Relaxed surfaces of Cs2VSe3 (C2/m)

Miller indices refer to the conventional cell with roughly a = 14.3 Å, b = 7.5 Å, c = 10.4 Å, beta = 125.0°. A slab's termination, or an adsorbate's site, needn't be the most stable one. Unless it was free, the lattice is the bulk crystal's, which may come from another functional.

A (11-1) slab with H added as an adsorbate (8 Cs, 1 H, 12 Se and 4 V atoms, net moment 1 μB), relaxed in r2SCAN+rVV10 with the first 12 atoms held:
25
Lattice="7.9292 0 0 -0.6435 9.2608 0 0 0 26.9909" pbc="T T F"
Cs 6.328 5.907 7.23
Se 3.545 3.754 7.568
Se 1.937 7.198 7.731
Cs 1.14 1.184 7.928
V 2.388 5.179 8.881
Se 5.255 8.811 8.86
V 3.293 7.89 9.563
Se 0.445 4.231 9.655
Cs 5.351 2.577 10.637
Se 3.74 5.859 10.709
Se 2.791 0.049 10.928
Cs 7.265 7.134 11.587
Cs 1.864 3.163 12.933
Se 6.993 0.98 13.62
Cs 3.744 7.719 13.772
Se 5.243 4.407 13.89
Se 0.752 6.139 14.815
V 5.818 2.363 15.007
V 6.749 5.129 15.626
Se 3.891 1.363 15.727
H 5.118 7.687 16.6
Cs 0.13 9.159 16.634
Se 7.138 3.099 16.871
Cs 2.765 4.344 17.186
Se 5.65 6.529 17.349

A (11-1) slab with H added as an adsorbate (8 Cs, 1 H, 12 Se and 4 V atoms, net moment 1 μB), relaxed in r2SCAN+rVV10 with the first 12 atoms held:
25
Lattice="7.9292 0 0 -0.6435 9.2608 0 0 0 26.9909" pbc="T T F"
Cs 6.328 5.907 7.23
Se 3.545 3.754 7.568
Se 1.937 7.198 7.731
Cs 1.14 1.184 7.928
V 2.388 5.179 8.881
Se 5.255 8.811 8.86
V 3.293 7.89 9.563
Se 0.445 4.231 9.655
Cs 5.351 2.577 10.637
Se 3.74 5.859 10.709
Se 2.791 0.049 10.928
Cs 7.265 7.134 11.587
Cs 1.866 3.173 12.9
Se 6.981 0.991 13.587
Cs 3.75 7.72 13.803
Se 5.261 4.421 13.86
Se 0.766 6.094 14.857
V 5.797 2.371 14.971
Se 3.838 1.4 15.636
V 6.75 5.087 15.635
Cs 0.099 9.153 16.561
Se 7.094 3.057 16.875
Se 5.461 6.653 17.074
Cs 2.746 4.288 17.209
H 6.037 6.224 18.359

A (11-1) slab with H added as an adsorbate (8 Cs, 1 H, 12 Se and 4 V atoms, net moment 1 μB), relaxed in r2SCAN+rVV10 with the first 12 atoms held:
25
Lattice="7.9292 0 0 -0.6435 9.2608 0 0 0 26.9909" pbc="T T F"
Cs 6.328 5.907 7.23
Se 3.545 3.754 7.568
Se 1.937 7.198 7.731
Cs 1.14 1.184 7.928
V 2.388 5.179 8.881
Se 5.255 8.811 8.86
V 3.293 7.89 9.563
Se 0.445 4.231 9.655
Cs 5.351 2.577 10.637
Se 3.74 5.859 10.709
Se 2.791 0.049 10.928
Cs 7.265 7.134 11.587
Cs 1.867 3.212 12.833
Se 7.044 0.989 13.488
Se 5.414 4.449 13.859
Cs 3.817 7.745 13.868
Se 0.773 6.066 14.826
V 5.914 2.215 15.035
Se 3.727 1.564 15.422
V 6.774 5.119 15.598
H 6.19 1 16.103
Cs 0.166 9.13 16.549
Se 7.239 3.202 16.821
Se 5.683 6.583 16.907
Cs 2.917 4.406 17.197

A (11-1) slab with H added as an adsorbate (8 Cs, 1 H, 12 Se and 4 V atoms, net moment 1 μB), relaxed in r2SCAN+rVV10 with the first 12 atoms held:
25
Lattice="7.9292 0 0 -0.6435 9.2608 0 0 0 26.9909" pbc="T T F"
Cs 6.328 5.907 7.23
Se 3.545 3.754 7.568
Se 1.937 7.198 7.731
Cs 1.14 1.184 7.928
V 2.388 5.179 8.881
Se 5.255 8.811 8.86
V 3.293 7.89 9.563
Se 0.445 4.231 9.655
Cs 5.351 2.577 10.637
Se 3.74 5.859 10.709
Se 2.791 0.049 10.928
Cs 7.265 7.134 11.587
Cs 1.717 3.219 12.916
Se 5.733 4.459 13.561
Se 6.929 0.95 13.727
Cs 3.746 7.718 13.913
Se 0.659 6.095 14.873
V 5.8 2.533 14.962
Se 3.78 1.652 15.546
V 6.702 5.015 15.755
H 5.291 3.99 15.894
Cs 0.075 9.027 16.626
Se 7.393 2.992 16.759
Se 5.573 6.465 17.082
Cs 2.736 4.45 17.334

A (11-1) slab (8 Cs, 12 Se and 4 V atoms), relaxed in r2SCAN+rVV10 with the first 12 atoms held:
24
Lattice="7.9292 0 0 -0.6435 9.2608 0 0 0 26.9909" pbc="T T F"
Cs 6.328 5.907 7.23
Se 3.545 3.754 7.568
Se 1.937 7.198 7.731
Cs 1.14 1.184 7.928
V 2.388 5.179 8.881
Se 5.255 8.811 8.86
V 3.293 7.89 9.563
Se 0.445 4.231 9.655
Cs 5.351 2.577 10.637
Se 3.74 5.859 10.709
Se 2.791 0.049 10.928
Cs 7.265 7.134 11.587
Cs 1.882 3.178 12.905
Se 6.996 1.005 13.562
Se 5.398 4.453 13.787
Cs 3.795 7.737 13.855
Se 0.767 6.086 14.828
V 5.852 2.422 14.932
Se 3.894 1.497 15.642
V 6.758 5.135 15.609
Cs 0.076 9.13 16.567
Se 7.212 3.117 16.76
Se 5.605 6.559 16.927
Cs 2.817 4.411 17.252
